Relaxed structures from a DFT study of an O vacancy in amorphous In-Ga-Zn oxide (In:Ga:Zn = 1:4:1)

They can include metastable forms and reference structures, such as a clean host or a free molecule. Learned potentials proposed many of the starting structures, and made any amorphous part.

A periodic cell (Ga48In12O101Zn12, charge +2), relaxed in HSE06:
173
Lattice="12.8856 0 0 0 12.8856 0 0 0 12.8856" pbc="T T T"
O 12.12 3.143 0.246
In 1.735 3.367 0.152
O 9.518 4.372 0.193
Ga 1.883 7.884 0.188
In 11.815 8.278 0.152
O 7.248 3.322 0.27
O 3.806 4.084 0.393
O 4.533 12.114 0.36
Ga 6.298 0.155 0.544
O 5.761 8.514 0.612
Ga 8.92 2.537 0.661
O 8.283 0.758 0.874
O 3.617 6.766 0.92
O 2.823 9.3 0.94
Ga 1.761 10.84 0.878
O 5.299 1.643 1.07
Ga 11.399 11.756 1.051
O 12.333 0.457 1.216
O 12.797 10.503 1.245
Ga 10.151 5.728 1.311
O 8.149 9.036 1.291
O 0.589 7.527 1.419
Ga 7.281 7.344 1.556
Zn 6.378 10.095 1.614
O 1.458 4.629 1.845
Ga 4.298 8.297 1.756
In 3.719 0.602 1.899
O 6.81 11.858 1.919
O 2.108 1.992 1.987
O 2.067 12.214 2.037
Ga 11.622 3.202 2.067
Zn 3.406 5.222 2.052
O 11.005 8.388 2.08
O 9.931 11.436 2.136
O 9.967 2.452 2.198
Ga 8.471 12.553 2.345
O 11.465 5.011 2.382
O 8.76 6.304 2.363
Ga 0.747 0.696 2.523
Zn 9.577 9.566 2.586
Zn 0.272 6.007 2.67
O 5.916 6.899 2.708
O 4.965 9.566 2.888
In 12.753 9.12 2.959
O 12.822 2.402 3.241
Ga 1.563 3.415 3.269
O 6.302 3.601 3.645
O 3.448 3.999 3.637
O 1.772 9.621 3.825
O 3.057 6.788 3.914
O 8.188 0.467 3.975
O 4.32 1.161 3.958
Zn 9.677 1.796 3.99
Ga 9.233 6.866 4.043
O 8.876 8.611 4.09
O 0.246 7.38 4.162
O 0.811 0.164 4.333
Ga 4.794 2.901 4.291
Ga 6.016 6.814 4.5
O 12.299 10.552 4.464
O 1.143 4.691 4.58
Ga 1.36 11.282 4.699
O 10.982 0.681 4.785
Ga 7.551 4.059 4.793
Ga 2.095 8.072 4.779
In 4.763 10.103 4.795
O 10.621 6.147 4.948
O 3.215 11.535 4.945
O 9.225 3.386 5.03
Ga 3 5.284 5.011
O 7.731 5.992 5.02
Ga 4.243 0.043 5.415
Ga 12.616 1.415 5.385
O 6.241 8.459 5.434
O 5.809 11.897 5.436
Ga 7.541 12.441 5.442
O 4.874 5.822 5.642
Ga 12.211 7.015 5.681
Zn 8.173 9.244 5.75
O 11.835 3.186 5.796
O 8.691 11.075 5.765
Ga 10.569 4.504 5.855
O 3.627 8.824 5.955
O 1.41 2.361 6.066
O 4.311 3.22 6.129
Ga 12.176 10.125 6.216
Ga 0.565 4.063 6.336
In 10.274 12.471 6.317
O 7.002 3.634 6.512
O 1.301 7.789 6.527
O 11.515 8.467 6.582
O 1.006 10.818 6.614
O 2.36 4.987 6.801
O 12.31 5.581 6.797
O 8.375 0.567 6.907
Ga 5.454 4.504 6.994
Ga 8.181 6.159 6.987
O 3.78 0.729 7.062
Ga 2.921 2.389 7.066
Zn 8.596 2.743 7.118
O 8.769 7.882 7.055
O 12.163 0.762 7.19
In 5.209 7.827 7.175
O 9.424 4.878 7.314
O 11.249 11.103 7.428
In 2.405 9.571 7.51
O 6.46 6.163 7.671
Ga 2.015 6.535 7.697
Ga 10.359 8.2 7.987
O 3.986 10.943 8.001
Ga 11.795 2.157 8.349
O 12.851 3.653 8.275
O 3.515 7.434 8.304
Zn 12.833 12.071 8.3
O 9.97 2.313 8.407
O 6.324 9.207 8.463
Ga 3.376 12.587 8.551
Ga 8.088 0.12 8.729
Ga 12.093 5.321 8.74
O 5.176 4.286 8.807
O 2.727 2.479 8.971
O 10.992 6.822 8.993
O 6.41 12.265 8.963
O 1.644 12.815 9.03
O 0.905 6.158 9.123
O 9.586 9.449 9.088
Ga 5.463 10.714 9.11
Ga 7.89 8.796 9.402
O 7.475 1.703 9.519
O 2.059 9.407 9.518
O 8.026 7.017 9.703
Ga 4.057 3.379 9.921
In 6.34 5.752 9.87
O 12.483 10.967 9.949
O 9.302 12.351 9.909
O 12.39 1.448 9.992
Ga 1.391 1.485 10.003
Zn 9.599 5.957 10.027
Zn 3.452 8.225 10.146
In 9.164 2.873 10.198
O 4.19 12.87 10.222
O 11.018 4.519 10.31
Ga 5.968 0.829 10.362
In 10.524 10.766 10.472
O 8.141 4.616 10.55
Ga 1.679 5.69 10.675
O 4.67 10.187 10.742
O 3.262 4.772 10.778
O 5.032 7.194 10.792
Ga 0.991 10.167 10.77
O 5.081 2.381 11.078
O 7.545 9.407 11.139
O 2.548 7.067 11.549
Zn 5.765 8.808 11.627
Ga 3.852 11.645 11.622
O 6.869 12.86 11.711
Zn 8.882 0.097 11.796
O 1.406 1.724 11.812
O 0.654 4.814 11.834
O 9.812 1.911 11.895
O 5.857 5.036 11.942
O 0.584 8.821 11.949
O 2.046 11.258 11.937
Ga 11.694 4.667 12.043
O 10.275 9.229 11.982
In 11.969 1.248 12.082
Ga 4.192 5.92 12.104
O 10.827 12.184 12.209
Ga 7.779 4.938 12.382
Ga 8.613 8.619 12.396
O 11.103 6.333 12.701
Ga 5.4 3.157 12.811
O 7.984 6.805 12.762

A periodic cell (Ga48In12O101Zn12, charge +2), relaxed in r2SCAN:
173
Lattice="12.8856 0 0 0 12.8856 0 0 0 12.8856" pbc="T T T"
In 1.736 3.343 0.15
O 9.706 4.405 0.207
Ga 1.945 7.835 0.234
O 12.199 3.076 0.314
O 7.351 3.34 0.346
O 3.846 4.043 0.401
O 4.588 12.103 0.361
Ga 6.349 0.154 0.535
O 5.773 8.451 0.64
Ga 9.023 2.55 0.696
O 8.37 0.76 0.876
Ga 1.779 10.771 0.898
O 3.604 6.712 0.956
O 2.837 9.244 1.044
Ga 11.417 11.684 1.013
O 5.36 1.639 1.089
O 12.777 10.389 1.214
O 12.35 0.38 1.263
Ga 10.263 6.045 1.285
O 8.159 9.045 1.313
O 0.567 7.482 1.399
Ga 7.3 7.335 1.572
Zn 6.374 10.083 1.606
O 1.508 4.582 1.85
O 10.819 7.946 1.79
In 3.787 0.551 1.945
Ga 4.363 8.171 1.876
O 9.883 11.296 1.917
O 6.829 11.852 1.906
Zn 3.465 5.131 2.038
O 2.095 12.174 2.021
O 2.16 1.949 2.072
Ga 11.646 3.271 2.12
O 10.015 2.471 2.27
O 11.545 5.1 2.257
O 8.673 6.135 2.29
Ga 8.531 12.472 2.294
Ga 0.793 0.646 2.522
O 5.849 6.877 2.699
Zn 9.674 9.429 2.677
Zn 0.364 5.964 2.754
In 12.654 8.996 2.88
O 4.987 9.562 2.895
O 12.841 2.396 3.297
Ga 1.611 3.387 3.309
O 6.311 3.579 3.676
O 3.473 4.041 3.686
O 3.012 6.932 3.926
O 8.615 8.396 3.947
O 8.371 0.285 3.985
O 4.433 1.153 3.998
Zn 9.727 1.744 4.03
Ga 9.089 6.668 4.013
O 1.438 9.765 4.02
O 11.194 9.976 3.965
O 0.212 7.388 4.184
O 0.79 0.105 4.331
Ga 4.805 2.91 4.352
O 1.127 4.776 4.507
Ga 6.03 6.693 4.497
Ga 2.005 8.178 4.842
In 4.889 10.028 4.838
O 3.456 11.569 4.763
Ga 7.555 3.999 4.859
O 10.569 6.142 4.922
Ga 1.617 11.421 4.866
O 11.036 0.755 4.977
Ga 2.987 5.394 4.994
O 7.66 5.877 4.981
O 9.245 3.333 5.127
Ga 12.715 1.52 5.331
Ga 7.842 12.194 5.45
Ga 4.511 12.882 5.432
O 6.191 8.349 5.462
O 6.042 11.779 5.486
O 4.836 5.816 5.69
Ga 12.081 7.173 5.682
Zn 8.062 8.954 5.691
Ga 10.778 10.302 5.681
O 8.886 10.694 5.7
O 11.881 3.277 5.827
O 1.482 2.461 5.928
Ga 10.561 4.545 5.891
O 3.58 8.846 5.957
O 4.299 3.213 6.179
Ga 0.586 4.192 6.304
O 11.335 8.654 6.495
O 6.962 3.494 6.555
O 1.217 7.89 6.594
O 1.293 11.141 6.662
O 2.297 5.088 6.762
O 12.246 5.716 6.802
In 10.488 0.296 6.895
O 8.381 0.386 6.938
O 3.813 0.654 7.028
Ga 2.924 2.302 7.036
Ga 5.468 4.458 7.046
O 8.795 7.85 7.117
O 11.244 11.311 7.127
Zn 8.612 2.854 7.226
In 5.155 7.726 7.188
O 12.489 0.922 7.295
O 9.451 4.792 7.447
In 2.363 9.621 7.515
Ga 8.3 6.192 7.64
O 6.449 6.076 7.747
Ga 1.942 6.603 7.718
Ga 10.418 8.267 8.02
O 4.075 10.898 7.986
Zn 0.108 11.883 8.043
O 10.123 2.143 8.302
O 0.075 3.812 8.269
O 3.505 7.355 8.345
Ga 12.015 2.29 8.462
O 6.337 9.122 8.472
Ga 3.414 12.52 8.541
Ga 12.064 5.408 8.739
Ga 8.071 0.057 8.765
O 5.177 4.206 8.86
O 2.731 2.378 8.956
O 6.421 12.217 9.024
O 10.972 6.884 9.081
O 9.585 9.52 9.069
Ga 5.494 10.637 9.139
O 1.696 12.667 9.123
O 0.868 6.247 9.177
Ga 7.928 8.747 9.371
O 7.543 1.716 9.476
O 8.163 6.9 9.528
O 2.156 9.404 9.537
O 12.53 10.865 9.776
Ga 4.03 3.3 9.938
O 9.392 12.418 9.891
In 6.354 5.649 9.957
Ga 1.49 1.333 10.083
O 12.5 1.538 10.078
In 9.271 2.896 10.15
Zn 3.467 8.154 10.166
O 4.209 12.873 10.234
O 11.01 4.415 10.266
Ga 5.992 0.83 10.372
In 10.593 10.808 10.436
Zn 9.788 6.117 10.489
O 8.213 4.631 10.622
Ga 1.64 5.645 10.692
Ga 1.041 10.187 10.728
O 3.208 4.674 10.812
O 5.053 7.126 10.811
O 4.714 10.161 10.789
O 5.133 2.373 11.101
O 7.557 9.29 11.112
O 2.571 6.993 11.576
Ga 3.875 11.636 11.634
O 6.949 0.001 11.703
Zn 5.769 8.747 11.663
Zn 8.957 0.136 11.805
O 0.587 4.783 11.849
O 1.521 1.614 11.893
O 9.887 1.936 11.893
O 0.69 8.813 11.913
O 10.305 9.299 11.948
O 5.897 5.006 12.023
O 2.065 11.241 11.959
In 12.045 1.216 12.138
Ga 11.607 4.55 12.08
Ga 4.184 5.843 12.133
O 10.934 12.19 12.152
O 10.989 6.374 12.318
Ga 8.661 8.686 12.446
Ga 7.893 4.94 12.466
O 8.047 6.825 12.723
Ga 5.482 3.153 12.842
In 11.871 8.238 12.858

A periodic cell (Ga48In12O101Zn12, charge +2), relaxed in HSE06:
173
Lattice="12.8856 0 0 0 12.8856 0 0 0 12.8856" pbc="T T T"
In 1.738 3.346 0.144
O 9.699 4.406 0.202
Ga 1.946 7.844 0.238
O 12.189 3.074 0.303
O 7.349 3.345 0.34
O 3.847 4.043 0.385
O 4.579 12.125 0.359
Ga 6.343 0.156 0.536
O 5.784 8.458 0.641
Ga 9.018 2.554 0.695
O 8.375 0.764 0.879
Ga 1.788 10.781 0.898
O 3.616 6.716 0.953
O 2.839 9.248 1.046
Ga 11.43 11.688 1.018
O 5.357 1.643 1.078
O 12.794 10.401 1.232
O 12.362 0.383 1.259
Ga 10.268 6.038 1.279
O 8.165 9.034 1.316
O 0.573 7.495 1.407
Ga 7.304 7.331 1.571
Zn 6.392 10.075 1.632
O 1.515 4.583 1.835
O 10.829 7.94 1.777
In 3.784 0.571 1.934
Ga 4.374 8.181 1.859
O 9.896 11.302 1.919
O 6.842 11.851 1.886
Zn 3.472 5.122 2.023
O 2.107 12.189 2.01
O 2.163 1.954 2.069
Ga 11.646 3.267 2.109
O 11.551 5.094 2.245
O 10.014 2.479 2.266
O 8.681 6.137 2.28
Ga 8.537 12.469 2.286
Ga 0.8 0.65 2.522
O 5.859 6.883 2.701
Zn 9.69 9.417 2.673
Zn 0.363 5.968 2.751
In 12.672 9.003 2.883
O 4.994 9.55 2.905
O 12.848 2.401 3.281
Ga 1.61 3.396 3.291
O 6.311 3.542 3.694
O 3.471 4.045 3.683
O 8.629 8.384 3.949
O 8.382 0.262 3.985
O 4.421 1.152 3.997
Zn 9.713 1.746 4.024
Ga 9.075 6.654 4.005
O 2.999 6.942 3.961
O 1.432 9.768 4.043
O 11.205 9.961 3.962
O 0.202 7.396 4.193
O 0.791 0.11 4.33
Ga 4.79 2.907 4.357
O 1.129 4.767 4.496
Ga 6.02 6.698 4.498
In 4.879 10.029 4.836
O 3.453 11.565 4.776
Ga 7.538 3.994 4.874
O 10.552 6.12 4.914
Ga 1.996 8.185 4.869
Ga 1.615 11.428 4.878
O 11.04 0.778 4.971
Ga 2.98 5.394 4.992
O 7.646 5.868 4.961
O 9.223 3.321 5.139
Ga 12.716 1.531 5.33
Ga 7.841 12.181 5.45
Ga 4.508 12.88 5.428
O 6.182 8.347 5.464
O 6.038 11.779 5.473
O 4.837 5.809 5.685
Ga 12.038 7.159 5.658
Zn 8.06 8.939 5.685
Ga 10.77 10.287 5.672
O 8.883 10.681 5.687
O 11.878 3.291 5.805
Ga 10.541 4.529 5.885
O 1.468 2.463 5.952
O 3.596 8.864 5.979
O 4.288 3.216 6.184
Ga 0.578 4.199 6.295
O 11.318 8.639 6.488
O 6.949 3.505 6.57
O 1.24 7.921 6.617
O 2.28 5.103 6.749
O 1.303 11.149 6.673
O 12.254 5.729 6.793
O 8.399 0.348 6.949
In 10.49 0.29 6.867
O 3.812 0.656 7.025
Ga 2.92 2.301 7.04
Ga 5.456 4.471 7.045
O 8.791 7.846 7.124
O 11.245 11.315 7.095
Zn 8.6 2.864 7.241
In 5.16 7.74 7.194
O 12.46 0.928 7.301
O 9.436 4.799 7.432
In 2.371 9.638 7.521
Ga 8.288 6.194 7.647
O 6.441 6.09 7.748
Ga 1.946 6.613 7.716
Ga 10.412 8.258 8.019
O 4.07 10.909 8.012
Zn 0.103 11.884 8.044
O 10.108 2.147 8.319
O 0.042 3.811 8.253
O 3.521 7.338 8.341
Ga 11.995 2.289 8.474
O 6.34 9.129 8.484
Ga 3.415 12.534 8.547
Ga 12.074 5.415 8.723
Ga 8.083 0.049 8.777
O 5.176 4.224 8.86
O 2.736 2.387 8.959
O 6.43 12.22 9.035
O 10.971 6.873 9.069
O 9.595 9.502 9.083
Ga 5.497 10.646 9.149
O 1.7 12.69 9.121
O 0.879 6.231 9.175
Ga 7.931 8.743 9.377
O 7.558 1.708 9.482
O 8.156 6.894 9.525
O 2.153 9.393 9.533
O 12.53 10.861 9.787
Ga 4.035 3.312 9.935
O 9.381 12.384 9.912
In 6.347 5.653 9.959
Ga 1.489 1.348 10.083
O 12.502 1.553 10.088
In 9.267 2.895 10.165
Zn 3.459 8.132 10.157
O 4.218 12.875 10.235
O 11.006 4.41 10.271
Ga 5.999 0.83 10.371
In 10.601 10.798 10.449
Zn 9.79 6.096 10.471
O 8.209 4.627 10.617
Ga 1.643 5.642 10.697
Ga 1.044 10.177 10.729
O 3.215 4.686 10.806
O 5.052 7.123 10.818
O 4.726 10.172 10.796
O 5.14 2.378 11.087
O 7.567 9.272 11.118
O 2.562 6.99 11.586
Ga 3.881 11.64 11.633
O 6.946 0.013 11.71
Zn 5.773 8.748 11.661
Zn 8.957 0.136 11.81
O 0.592 4.767 11.84
O 1.521 1.632 11.89
O 9.883 1.937 11.893
O 0.682 8.817 11.925
O 5.898 5.006 12.013
O 10.311 9.289 11.953
O 2.075 11.228 11.956
In 12.043 1.216 12.139
Ga 11.612 4.547 12.073
Ga 4.186 5.844 12.131
O 10.954 12.19 12.157
O 11.003 6.365 12.326
Ga 7.894 4.939 12.461
Ga 8.667 8.678 12.453
O 8.048 6.821 12.727
Ga 5.485 3.152 12.827
In 11.872 8.225 12.859

A periodic cell (Ga48In12O101Zn12, charge +2), relaxed in r2SCAN:
173
Lattice="12.8856 0 0 0 12.8856 0 0 0 12.8856" pbc="T T T"
In 11.875 8.253 0.03
In 1.735 3.34 0.142
O 9.705 4.398 0.195
O 12.221 3.098 0.306
O 7.359 3.349 0.31
Ga 1.948 7.842 0.253
O 4.59 12.147 0.321
O 3.848 4.058 0.352
Ga 6.354 0.181 0.486
O 5.787 8.451 0.643
Ga 9.027 2.554 0.662
O 8.349 0.76 0.843
Ga 1.774 10.776 0.905
O 3.631 6.722 0.958
O 2.853 9.26 1.039
Ga 11.42 11.691 1.011
O 5.366 1.668 1.052
O 12.373 0.379 1.249
O 12.776 10.397 1.236
Ga 10.286 6.015 1.31
O 8.18 9.034 1.33
O 0.591 7.502 1.445
Ga 7.327 7.328 1.59
Zn 6.406 10.076 1.599
O 1.499 4.596 1.83
In 3.797 0.575 1.909
O 10.84 7.97 1.872
Ga 4.37 8.192 1.867
O 9.882 11.311 1.915
O 6.817 11.86 1.857
Zn 3.462 5.125 1.998
O 2.113 12.187 2.013
O 2.165 1.964 2.057
Ga 11.651 3.263 2.109
O 10.065 2.376 2.185
O 11.524 5.077 2.348
O 8.699 6.12 2.333
Ga 8.514 12.475 2.264
Ga 0.809 0.651 2.515
O 5.887 6.875 2.712
Zn 9.679 9.453 2.699
Zn 0.353 5.978 2.773
In 12.634 9.015 2.918
O 5.016 9.563 2.898
O 12.848 2.397 3.295
Ga 1.601 3.406 3.294
O 6.256 3.691 3.644
O 3.451 4.062 3.662
O 3.005 6.974 3.924
O 8.356 0.287 3.96
O 4.456 1.176 3.968
Zn 9.745 1.712 3.963
Ga 9.159 6.692 4.012
O 8.636 8.402 3.982
O 1.437 9.787 4.025
O 11.189 10.028 4.002
O 0.194 7.409 4.219
O 0.796 0.118 4.325
Ga 4.785 2.939 4.322
O 1.116 4.803 4.488
Ga 6.018 6.72 4.502
O 9.275 3.412 4.819
Ga 7.57 3.957 4.783
In 4.881 10.051 4.832
O 3.452 11.592 4.751
Ga 1.996 8.205 4.852
Ga 1.613 11.438 4.874
O 11.038 0.773 4.967
Ga 2.973 5.426 4.963
O 10.55 6.136 5.028
O 7.692 5.898 5.074
Ga 12.724 1.532 5.317
Ga 4.506 0.023 5.409
Ga 7.836 12.213 5.438
O 6.192 8.362 5.468
O 6.035 11.803 5.476
O 4.827 5.822 5.652
Ga 12.069 7.184 5.721
Zn 8.058 8.986 5.713
Ga 10.768 10.323 5.722
O 8.869 10.717 5.727
O 11.883 3.284 5.842
Ga 10.481 4.432 5.839
O 1.482 2.494 5.897
O 3.586 8.876 5.966
O 4.297 3.211 6.154
Ga 0.584 4.227 6.29
O 6.957 3.538 6.489
O 11.272 8.652 6.518
O 1.225 7.943 6.609
O 2.32 5.11 6.74
O 1.287 11.164 6.669
O 12.358 5.762 6.834
O 8.364 0.412 6.932
In 10.485 0.358 6.889
O 3.797 0.673 7.004
Ga 2.91 2.323 7.017
Ga 5.43 4.487 6.999
Ga 8.17 6.064 7.037
O 8.709 7.789 7.122
In 5.154 7.785 7.212
O 11.214 11.36 7.154
O 12.51 0.94 7.274
O 9.356 4.711 7.352
Zn 8.295 2.715 7.534
In 2.352 9.64 7.527
O 6.439 6.104 7.697
Ga 1.937 6.62 7.7
Ga 10.315 8.202 8.01
O 4.062 10.924 7.977
Zn 0.087 11.897 8.048
O 10.151 2.154 8.29
O 0.112 3.822 8.27
O 3.502 7.37 8.343
Ga 12.04 2.308 8.441
O 6.324 9.175 8.485
Ga 3.38 12.541 8.512
Ga 12.12 5.428 8.731
Ga 8.085 0.018 8.762
O 5.225 4.205 8.814
O 2.738 2.401 8.936
O 10.964 6.856 9.049
O 6.398 12.269 9.001
O 9.542 9.503 9.052
Ga 5.466 10.677 9.146
O 1.675 12.695 9.11
O 0.892 6.285 9.185
O 7.604 1.776 9.319
Ga 7.881 8.77 9.44
O 2.161 9.429 9.553
O 8.055 6.993 9.75
O 12.522 10.865 9.781
Ga 4.047 3.339 9.891
In 6.381 5.696 9.905
O 9.383 12.393 9.899
Ga 1.493 1.361 10.073
O 12.503 1.568 10.074
O 4.183 0.003 10.208
In 9.371 2.889 10.164
Zn 9.657 6.015 10.22
Zn 3.458 8.165 10.171
Ga 5.957 0.845 10.32
O 11.025 4.44 10.264
In 10.584 10.765 10.429
O 8.215 4.574 10.577
O 3.264 4.735 10.749
Ga 1.673 5.659 10.683
Ga 1.026 10.185 10.743
O 5.051 7.166 10.806
O 4.707 10.197 10.793
O 5.153 2.398 11.042
O 7.549 9.413 11.171
O 6.963 0.089 11.643
O 2.571 7.005 11.595
Ga 3.844 11.66 11.62
Zn 5.768 8.782 11.669
Zn 8.981 0.115 11.811
O 0.623 4.736 11.785
O 1.535 1.605 11.888
O 9.917 1.912 11.891
O 0.687 8.824 11.942
O 5.919 5.023 11.98
O 10.309 9.271 11.954
O 2.045 11.256 11.964
In 12.069 1.218 12.138
Ga 11.638 4.587 12.074
Ga 4.213 5.876 12.109
O 10.94 12.179 12.145
Ga 7.914 4.949 12.423
Ga 8.652 8.668 12.439
O 11.105 6.354 12.474
Ga 5.496 3.177 12.796
O 8.071 6.817 12.768

A periodic cell (Ga48In12O101Zn12, charge +2), relaxed in HSE06:
173
Lattice="12.8856 0 0 0 12.8856 0 0 0 12.8856" pbc="T T T"
In 11.881 8.247 0.045
In 1.732 3.34 0.136
O 9.701 4.401 0.188
O 12.212 3.097 0.3
O 7.359 3.357 0.299
O 3.849 4.059 0.333
Ga 1.949 7.851 0.259
O 4.58 12.171 0.32
Ga 6.349 0.185 0.487
O 5.801 8.461 0.643
Ga 9.024 2.559 0.66
O 8.351 0.767 0.846
Ga 1.781 10.785 0.906
O 5.362 1.674 1.037
O 3.646 6.727 0.957
O 2.858 9.266 1.038
Ga 11.432 11.696 1.014
O 12.383 0.383 1.247
Ga 10.303 5.996 1.32
O 8.191 9.02 1.333
O 12.792 10.41 1.252
O 0.606 7.518 1.462
Ga 7.34 7.32 1.59
Zn 6.429 10.065 1.623
O 1.505 4.596 1.813
Ga 4.381 8.208 1.844
O 6.83 11.857 1.835
In 3.793 0.596 1.894
O 10.867 7.982 1.882
O 9.893 11.319 1.915
Zn 3.468 5.116 1.981
O 2.124 12.202 2.003
O 2.165 1.968 2.05
Ga 11.655 3.256 2.103
O 10.063 2.386 2.181
O 8.72 6.127 2.333
Ga 8.519 12.474 2.256
O 11.53 5.064 2.363
Ga 0.815 0.653 2.517
O 5.909 6.876 2.714
Zn 9.698 9.448 2.7
Zn 0.354 5.985 2.773
In 12.644 9.026 2.927
O 5.029 9.547 2.909
O 12.858 2.399 3.286
Ga 1.599 3.414 3.276
O 6.253 3.651 3.65
O 3.447 4.063 3.655
O 8.365 0.264 3.959
O 4.443 1.173 3.964
Zn 9.73 1.71 3.954
Ga 9.152 6.686 4.017
O 2.994 6.987 3.958
O 8.655 8.397 3.99
O 1.431 9.793 4.047
O 11.202 10.036 4.007
O 0.185 7.421 4.231
O 0.795 0.123 4.327
Ga 4.768 2.936 4.323
O 1.122 4.797 4.475
Ga 6.009 6.728 4.503
O 9.247 3.398 4.824
Ga 7.548 3.954 4.793
In 4.87 10.054 4.827
O 3.447 11.589 4.764
Ga 1.986 8.214 4.874
Ga 1.61 11.445 4.888
O 11.039 0.803 4.972
Ga 2.969 5.427 4.958
O 10.534 6.118 5.039
O 7.683 5.892 5.067
Ga 12.725 1.544 5.32
Ga 4.501 0.023 5.404
Ga 7.833 12.205 5.441
O 6.183 8.361 5.47
O 6.03 11.805 5.463
O 4.829 5.804 5.63
Ga 12.037 7.176 5.704
Zn 8.053 8.977 5.711
Ga 10.759 10.322 5.719
O 8.864 10.71 5.724
O 11.879 3.307 5.828
Ga 10.45 4.41 5.831
O 1.468 2.5 5.918
O 3.605 8.897 5.988
O 4.287 3.208 6.155
Ga 0.58 4.239 6.277
O 6.944 3.549 6.499
O 11.258 8.647 6.51
O 1.251 7.975 6.629
O 2.314 5.124 6.726
O 1.295 11.171 6.682
O 12.403 5.793 6.831
O 8.377 0.387 6.943
In 10.487 0.367 6.877
O 3.792 0.674 7
Ga 2.904 2.321 7.019
Ga 5.413 4.498 6.991
Ga 8.147 6.06 7.024
O 8.706 7.777 7.119
O 11.209 11.373 7.132
In 5.158 7.808 7.219
O 12.491 0.951 7.28
O 9.334 4.711 7.344
In 2.36 9.656 7.534
Zn 8.27 2.713 7.552
O 6.42 6.116 7.685
Ga 1.939 6.628 7.692
Ga 10.307 8.197 8.001
O 4.057 10.934 8.003
Zn 0.081 11.898 8.05
O 10.145 2.152 8.304
O 0.085 3.827 8.257
O 3.515 7.355 8.336
Ga 12.028 2.311 8.453
O 6.325 9.185 8.495
Ga 3.379 12.554 8.518
Ga 12.14 5.442 8.713
Ga 8.093 0.011 8.773
O 5.216 4.222 8.807
O 2.74 2.406 8.938
O 10.957 6.839 9.021
O 6.403 12.274 9.014
O 9.549 9.477 9.068
O 1.676 12.713 9.111
O 0.907 6.278 9.186
Ga 5.467 10.687 9.158
O 7.618 1.768 9.322
Ga 7.881 8.761 9.444
O 2.159 9.419 9.551
O 8.027 6.977 9.732
O 12.519 10.856 9.793
Ga 4.049 3.347 9.886
In 6.359 5.697 9.901
O 9.369 12.354 9.918
Ga 1.49 1.371 10.077
O 12.506 1.582 10.085
Zn 9.624 5.963 10.119
O 4.186 0.004 10.21
In 9.373 2.879 10.174
Zn 3.442 8.136 10.162
Ga 5.956 0.839 10.325
O 11.014 4.437 10.268
In 10.589 10.75 10.442
O 8.204 4.556 10.562
O 3.271 4.744 10.74
Ga 1.675 5.651 10.688
Ga 1.028 10.174 10.745
O 5.043 7.163 10.814
O 4.721 10.211 10.804
O 5.158 2.401 11.025
O 7.56 9.386 11.175
O 2.558 6.995 11.609
Ga 3.846 11.663 11.622
O 6.961 0.099 11.651
Zn 5.77 8.781 11.666
Zn 8.984 0.113 11.818
O 0.625 4.705 11.764
O 1.532 1.617 11.887
O 9.915 1.911 11.891
O 5.919 5.022 11.964
O 0.682 8.827 11.957
O 10.318 9.257 11.961
O 2.052 11.245 11.963
In 12.069 1.219 12.142
Ga 11.639 4.586 12.066
Ga 4.213 5.873 12.107
O 10.957 12.18 12.15
Ga 7.921 4.949 12.407
Ga 8.662 8.654 12.445
O 11.156 6.339 12.529
Ga 5.501 3.179 12.779
O 8.074 6.809 12.77
